Relaxed structures from a DFT study of the reaction SiH3CH3(g) → SiH2CH3* + H* (dissociative adsorption) at the two atoms of one dimer (bare Si and bare Si) on clean Si(001)-2×1, strained by +1.5% in its plane

They can include metastable forms and reference structures, such as a clean host or a free molecule. Learned potentials proposed many of the starting structures, and made any amorphous part.

A slab (CH38Si113), relaxed in r2SCAN+rVV10 with the first 64 atoms held:
152
Lattice="15.6054 0 0 0 15.6054 0 0 0 25" pbc="T T F"
H 1.951 0.807 6
H 5.852 0.807 6
H 9.753 0.807 6
H 13.655 0.807 6
H 1.951 3.094 6
H 5.852 3.094 6
H 9.753 3.094 6
H 13.655 3.094 6
H 1.951 4.708 6
H 5.852 4.708 6
H 9.753 4.708 6
H 13.655 4.708 6
H 1.951 6.996 6
H 5.852 6.996 6
H 9.753 6.996 6
H 13.655 6.996 6
H 1.951 8.61 6
H 5.852 8.61 6
H 9.753 8.61 6
H 13.655 8.61 6
H 1.951 10.897 6
H 5.852 10.897 6
H 9.753 10.897 6
H 13.655 10.897 6
H 1.951 12.511 6
H 5.852 12.511 6
H 9.753 12.511 6
H 13.655 12.511 6
H 1.951 14.798 6
H 5.852 14.798 6
H 9.753 14.798 6
H 13.655 14.798 6
Si 1.951 1.951 6.955
Si 5.852 1.951 6.955
Si 9.753 1.951 6.955
Si 13.655 1.951 6.955
Si 1.951 5.852 6.955
Si 5.852 5.852 6.955
Si 9.753 5.852 6.955
Si 13.655 5.852 6.955
Si 1.951 9.753 6.955
Si 5.852 9.753 6.955
Si 9.753 9.753 6.955
Si 13.655 9.753 6.955
Si 1.951 13.655 6.955
Si 5.852 13.655 6.955
Si 9.753 13.655 6.955
Si 13.655 13.655 6.955
Si 0 1.951 8.3
Si 3.901 1.951 8.3
Si 7.803 1.951 8.3
Si 11.704 1.951 8.3
Si 0 5.852 8.3
Si 3.901 5.852 8.3
Si 7.803 5.852 8.3
Si 11.704 5.852 8.3
Si 0 9.753 8.3
Si 3.901 9.753 8.3
Si 7.803 9.753 8.3
Si 11.704 9.753 8.3
Si 0 13.655 8.3
Si 3.901 13.655 8.3
Si 7.803 13.655 8.3
Si 11.704 13.655 8.3
Si 3.963 0 9.636
Si 7.789 0 9.643
Si 11.766 0 9.639
Si 15.588 0 9.647
Si 3.926 3.902 9.646
Si 7.752 3.902 9.649
Si 11.717 3.899 9.645
Si 15.547 3.899 9.636
Si 3.963 7.803 9.637
Si 7.773 7.802 9.636
Si 11.749 7.802 9.64
Si 15.59 7.803 9.643
Si 3.926 11.704 9.646
Si 7.75 11.704 9.647
Si 11.717 11.707 9.644
Si 15.547 11.706 9.635
Si 1.985 0 10.881
Si 9.787 -0.001 10.88
Si 1.922 3.899 10.875
Si 9.732 3.895 10.904
Si 1.984 7.802 10.881
Si 9.761 7.8 10.878
Si 1.921 11.705 10.875
Si 9.731 11.711 10.901
Si 5.877 0 11.083
Si 13.679 0.002 11.092
Si 5.834 3.909 11.098
Si 13.63 3.892 11.079
Si 5.869 7.803 11.088
Si 13.672 7.802 11.076
Si 5.833 11.698 11.097
Si 13.63 11.717 11.077
Si 9.757 1.937 12.198
Si 1.948 1.951 12.187
Si 1.955 5.848 12.183
Si 9.699 5.858 12.191
Si 9.692 9.745 12.18
Si 1.951 9.756 12.185
Si 1.949 13.652 12.185
Si 9.758 13.666 12.198
Si 5.847 1.947 12.48
Si 13.648 1.951 12.494
Si 13.671 5.848 12.463
Si 5.869 5.862 12.497
Si 5.868 9.745 12.495
Si 13.67 9.76 12.458
Si 5.849 13.659 12.481
Si 13.648 13.657 12.493
Si 11.583 9.759 13.639
Si 11.584 1.828 13.733
Si 3.783 1.851 13.713
Si 7.909 2.033 13.711
Si 0.114 2.055 13.716
Si 0.121 5.744 13.706
Si 7.93 5.888 13.737
Si 11.59 5.852 13.658
Si 3.792 5.954 13.709
Si 3.79 9.652 13.707
Si 7.929 9.72 13.733
Si 0.116 9.861 13.71
Si 0.115 13.555 13.712
Si 7.911 13.573 13.713
Si 3.784 13.758 13.712
Si 11.586 13.783 13.735
Si 0.997 0.002 14.438
Si 8.809 0.001 14.449
Si 2.906 3.905 14.441
Si 10.646 3.853 14.42
Si 0.994 7.803 14.422
Si 2.909 11.703 14.439
Si 10.645 11.757 14.411
Si 10.629 7.807 14.575
Si 8.438 3.934 15.031
Si 8.441 11.671 15.034
Si 3.224 0.001 15.124
Si 0.672 3.903 15.131
Si 3.213 7.805 15.112
Si 8.343 7.808 15.104
Si 0.676 11.708 15.127
Si 11.038 0.003 15.172
H 13.682 7.401 15.805
H 11.342 7.845 16.238
H 13.218 10.341 16.345
Si 12.775 7.961 16.834
C 13.113 9.734 17.246
H 14.053 9.802 17.8
H 12.32 10.157 17.864
H 12.685 7.065 18.009

A slab (CH38Si113), relaxed in r2SCAN+rVV10 with the first 64 atoms held:
152
Lattice="15.6054 0 0 0 15.6054 0 0 0 25" pbc="T T F"
H 1.951 0.807 6
H 5.852 0.807 6
H 9.753 0.807 6
H 13.655 0.807 6
H 1.951 3.094 6
H 5.852 3.094 6
H 9.753 3.094 6
H 13.655 3.094 6
H 1.951 4.708 6
H 5.852 4.708 6
H 9.753 4.708 6
H 13.655 4.708 6
H 1.951 6.996 6
H 5.852 6.996 6
H 9.753 6.996 6
H 13.655 6.996 6
H 1.951 8.61 6
H 5.852 8.61 6
H 9.753 8.61 6
H 13.655 8.61 6
H 1.951 10.897 6
H 5.852 10.897 6
H 9.753 10.897 6
H 13.655 10.897 6
H 1.951 12.511 6
H 5.852 12.511 6
H 9.753 12.511 6
H 13.655 12.511 6
H 1.951 14.798 6
H 5.852 14.798 6
H 9.753 14.798 6
H 13.655 14.798 6
Si 1.951 1.951 6.955
Si 5.852 1.951 6.955
Si 9.753 1.951 6.955
Si 13.655 1.951 6.955
Si 1.951 5.852 6.955
Si 5.852 5.852 6.955
Si 9.753 5.852 6.955
Si 13.655 5.852 6.955
Si 1.951 9.753 6.955
Si 5.852 9.753 6.955
Si 9.753 9.753 6.955
Si 13.655 9.753 6.955
Si 1.951 13.655 6.955
Si 5.852 13.655 6.955
Si 9.753 13.655 6.955
Si 13.655 13.655 6.955
Si 0 1.951 8.3
Si 3.901 1.951 8.3
Si 7.803 1.951 8.3
Si 11.704 1.951 8.3
Si 0 5.852 8.3
Si 3.901 5.852 8.3
Si 7.803 5.852 8.3
Si 11.704 5.852 8.3
Si 0 9.753 8.3
Si 3.901 9.753 8.3
Si 7.803 9.753 8.3
Si 11.704 9.753 8.3
Si 0 13.655 8.3
Si 3.901 13.655 8.3
Si 7.803 13.655 8.3
Si 11.704 13.655 8.3
Si 3.962 0 9.637
Si 7.787 0 9.642
Si 11.765 0 9.638
Si 15.589 0 9.647
Si 3.924 3.902 9.647
Si 7.751 3.902 9.649
Si 11.716 3.899 9.644
Si 15.546 3.899 9.636
Si 3.963 7.803 9.636
Si 7.774 7.803 9.637
Si 11.75 7.803 9.639
Si 15.59 7.803 9.643
Si 3.927 11.705 9.644
Si 7.753 11.703 9.65
Si 11.718 11.706 9.644
Si 15.546 11.706 9.636
Si 1.984 0.001 10.882
Si 9.785 0 10.876
Si 1.92 3.902 10.876
Si 9.731 3.895 10.904
Si 1.984 7.802 10.877
Si 9.764 7.803 10.88
Si 1.924 11.709 10.871
Si 9.734 11.706 10.907
Si 5.875 0 11.084
Si 13.679 0.001 11.091
Si 5.831 3.908 11.098
Si 13.629 3.891 11.078
Si 5.869 7.804 11.088
Si 13.672 7.803 11.075
Si 5.833 11.699 11.097
Si 13.629 11.714 11.079
Si 9.758 1.936 12.197
Si 1.947 1.954 12.188
Si 1.95 5.852 12.185
Si 9.697 5.859 12.19
Si 9.702 9.743 12.196
Si 1.957 9.759 12.175
Si 1.948 13.654 12.187
Si 9.758 13.667 12.194
Si 5.845 1.947 12.482
Si 13.647 1.95 12.493
Si 13.671 5.848 12.46
Si 5.864 5.861 12.496
Si 5.867 9.747 12.495
Si 13.67 9.758 12.461
Si 5.847 13.659 12.482
Si 13.649 13.656 12.492
Si 11.584 1.825 13.732
Si 3.781 1.851 13.716
Si 7.909 2.029 13.709
Si 0.112 2.054 13.716
Si 0.115 5.743 13.712
Si 11.591 5.85 13.654
Si 7.924 5.896 13.734
Si 3.787 5.957 13.71
Si 3.788 9.653 13.706
Si 7.926 9.716 13.736
Si 11.594 9.751 13.672
Si 0.127 9.864 13.694
Si 0.114 13.55 13.715
Si 7.911 13.572 13.71
Si 3.782 13.757 13.716
Si 11.585 13.782 13.728
Si 0.993 -0.001 14.439
Si 2.902 3.906 14.442
Si 10.656 3.853 14.422
Si 0.993 7.804 14.419
Si 2.903 11.702 14.44
Si 10.649 11.756 14.414
Si 8.812 15.604 14.451
Si 10.624 7.796 14.584
Si 8.447 3.937 15.011
Si 8.445 11.67 15.026
Si 3.22 0.001 15.127
Si 0.669 3.901 15.137
Si 3.212 7.806 15.116
Si 8.335 7.805 15.111
Si 0.668 11.7 15.134
Si 11.041 0 15.17
H 13.976 9.167 16.116
H 11.389 7.603 16.185
H 14.258 7.594 16.887
C 13.801 8.578 17.018
Si 11.99 8.411 17.361
H 11.239 9.683 17.392
H 14.304 9.082 17.847
H 11.666 7.548 18.518

A slab (CH38Si113), relaxed in r2SCAN+rVV10 with the first 64 atoms held:
152
Lattice="15.6054 0 0 0 15.6054 0 0 0 25" pbc="T T F"
H 1.951 0.807 6
H 5.852 0.807 6
H 9.753 0.807 6
H 13.655 0.807 6
H 1.951 3.094 6
H 5.852 3.094 6
H 9.753 3.094 6
H 13.655 3.094 6
H 1.951 4.708 6
H 5.852 4.708 6
H 9.753 4.708 6
H 13.655 4.708 6
H 1.951 6.996 6
H 5.852 6.996 6
H 9.753 6.996 6
H 13.655 6.996 6
H 1.951 8.61 6
H 5.852 8.61 6
H 9.753 8.61 6
H 13.655 8.61 6
H 1.951 10.897 6
H 5.852 10.897 6
H 9.753 10.897 6
H 13.655 10.897 6
H 1.951 12.511 6
H 5.852 12.511 6
H 9.753 12.511 6
H 13.655 12.511 6
H 1.951 14.798 6
H 5.852 14.798 6
H 9.753 14.798 6
H 13.655 14.798 6
Si 1.951 1.951 6.955
Si 5.852 1.951 6.955
Si 9.753 1.951 6.955
Si 13.655 1.951 6.955
Si 1.951 5.852 6.955
Si 5.852 5.852 6.955
Si 9.753 5.852 6.955
Si 13.655 5.852 6.955
Si 1.951 9.753 6.955
Si 5.852 9.753 6.955
Si 9.753 9.753 6.955
Si 13.655 9.753 6.955
Si 1.951 13.655 6.955
Si 5.852 13.655 6.955
Si 9.753 13.655 6.955
Si 13.655 13.655 6.955
Si 0 1.951 8.3
Si 3.901 1.951 8.3
Si 7.803 1.951 8.3
Si 11.704 1.951 8.3
Si 0 5.852 8.3
Si 3.901 5.852 8.3
Si 7.803 5.852 8.3
Si 11.704 5.852 8.3
Si 0 9.753 8.3
Si 3.901 9.753 8.3
Si 7.803 9.753 8.3
Si 11.704 9.753 8.3
Si 0 13.655 8.3
Si 3.901 13.655 8.3
Si 7.803 13.655 8.3
Si 11.704 13.655 8.3
Si 3.962 0 9.638
Si 7.787 0 9.645
Si 11.764 0 9.636
Si 15.591 0 9.649
Si 3.928 3.898 9.643
Si 7.759 3.898 9.642
Si 11.726 3.9 9.646
Si 15.557 3.9 9.643
Si 3.942 7.803 9.642
Si 7.77 7.803 9.634
Si 11.747 7.803 9.638
Si 15.575 7.803 9.639
Si 3.928 11.707 9.644
Si 7.758 11.707 9.642
Si 11.725 11.706 9.646
Si 15.556 11.705 9.643
Si 1.987 0 10.887
Si 9.787 0.001 10.879
Si 1.936 3.892 10.889
Si 9.736 3.896 10.898
Si 1.956 7.802 10.89
Si 9.758 7.807 10.873
Si 1.936 11.713 10.89
Si 9.735 11.712 10.898
Si 5.874 -0.001 11.087
Si 13.675 0 11.088
Si 5.841 3.894 11.082
Si 13.637 3.898 11.088
Si 5.857 7.803 11.076
Si 13.662 7.804 11.079
Si 5.84 11.709 11.083
Si 13.636 11.707 11.088
Si 1.948 1.945 12.2
Si 9.756 1.941 12.197
Si 1.898 5.848 12.192
Si 9.69 5.861 12.176
Si 1.899 9.757 12.192
Si 9.691 9.751 12.18
Si 1.948 13.661 12.199
Si 9.756 13.667 12.196
Si 5.846 1.946 12.486
Si 13.642 1.947 12.488
Si 5.894 5.848 12.464
Si 13.676 5.855 12.475
Si 5.895 9.755 12.466
Si 13.674 9.751 12.478
Si 5.846 13.658 12.487
Si 13.641 13.658 12.489
Si 11.575 5.86 13.636
Si 11.573 9.748 13.645
Si 3.786 1.829 13.733
Si 11.583 1.828 13.733
Si 0.101 2.04 13.713
Si 7.911 2.033 13.712
Si 0.123 5.839 13.739
Si 3.819 5.826 13.661
Si 7.932 5.888 13.733
Si 7.934 9.716 13.737
Si 0.124 9.765 13.737
Si 3.818 9.775 13.662
Si 0.101 13.565 13.713
Si 7.911 13.568 13.713
Si 3.784 13.773 13.732
Si 11.58 13.775 13.733
Si 0.992 -0.001 14.441
Si 2.829 3.845 14.422
Si 10.645 3.858 14.412
Si 2.799 7.8 14.377
Si 10.644 11.747 14.422
Si 2.825 11.757 14.422
Si 8.806 15.603 14.452
Si 10.613 7.803 14.6
Si 8.438 3.936 15.03
Si 0.608 7.803 15.014
Si 8.435 11.669 15.038
Si 0.619 3.916 15.085
Si 8.316 7.8 15.122
Si 0.617 11.687 15.084
Si 11.034 -0.001 15.167
Si 3.22 15.604 15.151
H 13.525 8.11 15.392
H 11.293 7.775 16.236
H 13.08 5.278 16.438
Si 12.815 7.721 16.624
C 13.178 6.015 17.237
H 14.209 5.977 17.597
H 12.885 8.787 17.649
H 12.512 5.737 18.055
